Cubic Na4Ca4AsP3 from first principles

This crystal was derived from NaCaP (F-43m; itself a constructed crystal) by replacing 25% of the P by As in an ordered pattern.

We optimised the atoms and lattice with plane-wave r2SCAN in our DFT code, keeping the symmetry. We then ran G0W0@PBE (VASP) on the result. For comparison we relaxed it with PBEsol (our DFT code) and the machine-learned potential PET-OMAD-S.

Computing times, on virtual CPUs of a shared AMD EPYC server
Method | k-points | One run
r2SCAN (our DFT code) | 4×4×4 | 37 s on 1 CPU
PBEsol (our DFT code) | 4×4×4 | 27 s on 1 CPU
HSE06 (VASP) | 2×2×2 | not given
G0W0@PBE (VASP) | 2×2×2 | not given
evGW0@r2SCAN (VASP) | 2×2×2 | not given
PET-OMAD-S | n/a | under 1 s on 1 CPU
One run is the wall time to compute the 12-atom cell from scratch, at fixed geometry with those k-points, plus any analysis of its bands, orbitals and charges, which differs between methods.

The G0W0@PBE gap is rough, as its basis and k-mesh aren't fully converged. The formation energy's elemental references include orthorhombic P.

Property | r2SCAN | G0W0@PBE | PBEsol | PET-OMAD-S
Band gap (eV) | 2.07 | 2.63 | 1.69 | n/a
Formation energy (eV/atom) | −1.008 | n/a | −0.824 | −0.819
Volume per atom (Å³) | 26.19 | n/a | 25.65 | 25.66
Mean static permittivity | 9.4 | n/a | 10.3 | n/a
Bulk modulus (GPa) | n/a | n/a | 39 | 38
Harmonic-mean electron mass (m_e) | 0.610 | n/a | 0.539 | n/a
Long-wavelength refractive index | 2.33 | n/a | 2.49 | n/a
Shear modulus (GPa) | n/a | n/a | 24 | 21
Debye temperature from elasticity (K) | n/a | n/a | 365 | 341

In r2SCAN the gap is indirect; the valence edge is mainly As p and P p. The self-consistent evGW0@r2SCAN in the program VASP gives a band gap of 2.91 eV. HLE16 in the program VASP disagrees on the harmonic-mean electron mass, giving 1.592 m_e.

At 0 K, r2SCAN finds no imaginary vibration at the zone centre.

The crystal is cubic, P-43m (No. 215), with a = 6.799 Å. Its sites are Na 4e (0.250, 0.250, 0.750); As 1b (1/2, 1/2, 1/2); P 3d (0, 0, 1/2); Ca 4e (0.247, 0.247, 0.247).